Relaxed surfaces of CuGaMn2 (Fm-3m)

Miller indices refer to the conventional cell with roughly a = 6.0 Å. A slab's termination, or an adsorbate's site, needn't be the most stable one. Unless it was free, the lattice is the bulk crystal's, which may come from another functional.

A (110) slab (5 Cu, 5 Ga and 10 Mn atoms), relaxed in r2SCAN:
20
Lattice="4.2629 0 0 0 6.0286 0 0 0 22.8057" pbc="T T F"
Ga 0 3.015 6.898
Mn 2.131 1.541 7.126
Mn 2.131 4.488 7.126
Cu 0 0 7.238
Mn 0 1.544 9.247
Mn 0 4.484 9.248
Ga 2.131 0 9.264
Cu 2.131 3.014 9.297
Cu 0 0 11.403
Mn 2.131 1.501 11.403
Ga 0 3.014 11.403
Mn 2.131 4.528 11.403
Ga 2.131 0 13.542
Cu 2.131 3.014 13.509
Mn 0 1.544 13.558
Mn 0 4.484 13.558
Cu 0 0 15.568
Mn 2.131 1.541 15.68
Mn 2.131 4.488 15.68
Ga 0 3.015 15.908

A (100) slab (4 Cu, 4 Ga and 8 Mn atoms), relaxed in r2SCAN with the first 8 atoms held:
16
Lattice="4.2629 0 0 0 4.2629 0 0 0 24.83" pbc="T T F"
Ga 0 0 10.154
Cu 2.131 2.131 10.154
Mn 2.131 0 11.661
Mn 0 2.131 11.661
Cu 0 0 13.169
Ga 2.131 2.131 13.169
Mn 2.131 0 14.676
Mn 0 2.131 14.676
Ga 2.131 2.131 7.141
Cu 0 0 7.221
Mn 2.131 0 8.652
Mn 0 2.131 8.652
Ga 0 0 16.194
Cu 2.131 2.131 16.254
Mn 2.131 0 17.746
Mn 0 2.131 17.746

A (331) slab (16 Cu, 16 Ga and 32 Mn atoms), relaxed in r2SCAN with the first 22 atoms held:
64
Lattice="8.5257 0 0 2.1314 9.2907 0 0 0 25.3444" pbc="T T F"
Mn 2.131 2.445 10.943
Mn 6.394 2.445 10.943
Cu 4.263 0.978 11.289
Cu 8.526 0.978 11.289
Mn 4.263 8.802 11.635
Mn 8.526 8.802 11.635
Ga 2.131 7.335 11.981
Ga 6.394 7.335 11.981
Mn 4.263 5.868 12.326
Mn 8.526 5.868 12.326
Cu 2.131 4.401 12.672
Cu 6.394 4.401 12.672
Mn 4.263 2.934 13.018
Mn 8.526 2.934 13.018
Ga 2.131 1.467 13.364
Ga 6.394 1.467 13.364
Mn 0 0 13.71
Mn 4.263 0 13.71
Cu 4.263 7.824 14.055
Cu 8.526 7.824 14.055
Mn 2.131 6.357 14.401
Mn 6.394 6.357 14.401
Cu 10.358 9.005 7.434
Mn 8.116 7.629 7.501
Ga 1.859 6.362 7.557
Mn 4.118 7.655 7.644
Ga 6.118 6.05 7.67
Mn 3.912 4.856 8.125
Mn 8.379 4.893 8.229
Cu 1.919 3.342 8.602
Cu 6.149 3.601 8.593
Mn 8.259 2.035 8.822
Ga 1.944 0.687 8.869
Mn 4.165 1.977 8.881
Ga 6.293 0.447 9.051
Mn 6.214 8.371 9.429
Mn 2.199 8.28 9.661
Cu 8.498 6.939 9.931
Cu 4.31 6.721 9.99
Mn 2.075 5.425 10.162
Mn 6.47 5.411 10.297
Ga 8.546 3.887 10.636
Ga 4.27 3.966 10.588
Ga 8.506 4.915 14.709
Ga 4.256 4.836 14.757
Mn 2.056 3.39 15.047
Mn 6.451 3.376 15.183
Cu 8.554 1.863 15.414
Cu 4.217 2.081 15.355
Mn 6.327 0.522 15.683
Mn 2.313 0.431 15.915
Ga 2.233 8.355 16.294
Mn 4.361 6.825 16.463
Mn 8.793 6.767 16.522
Ga 6.582 8.114 16.475
Cu 6.608 5.46 16.742
Cu 2.378 5.201 16.752
Mn 8.674 3.908 17.116
Mn 4.615 3.946 17.22
Mn 4.409 1.147 17.7
Ga 2.409 2.752 17.674
Mn 0.412 1.173 17.844
Ga 6.669 2.439 17.787
Cu 8.826 9.087 17.91

A (211) slab (9 Cu, 9 Ga and 18 Mn atoms, net moment 0.1 μB), relaxed in r2SCAN:
36
Lattice="4.2629 0 0 0 10.4418 0 0 0 24.1247" pbc="T T F"
Mn 2.131 2.45 7.335
Ga 2.131 5.024 7.253
Mn 2.131 7.634 7.28
Cu 2.131 10.235 7.454
Ga 0 1.076 7.869
Cu 0 6.29 8.086
Mn 0 3.733 8.183
Mn 0 8.938 8.156
Mn 2.131 1.069 9.609
Cu 2.131 3.669 9.65
Mn 2.131 6.246 9.623
Ga 2.131 8.858 9.681
Cu 0 10.314 10.622
Ga 0 5.105 10.682
Mn 0 2.5 10.757
Mn 0 7.722 10.831
Mn 2.131 4.317 12.048
Ga 2.131 1.705 12.054
Cu 2.131 6.926 12.055
Mn 2.131 9.541 12.076
Mn 0 6.228 13.324
Mn 0 1.008 13.391
Cu 0 3.634 13.521
Ga 0 8.844 13.469
Ga 2.131 5.07 14.429
Mn 2.131 2.422 14.49
Mn 2.131 7.677 14.48
Cu 2.131 10.261 14.46
Mn 0 10.198 15.945
Mn 0 4.994 15.969
Cu 0 7.641 16.026
Ga 0 2.41 16.233
Cu 2.131 3.692 16.654
Mn 2.131 1.039 16.77
Mn 2.131 6.294 16.832
Ga 2.131 8.903 16.855
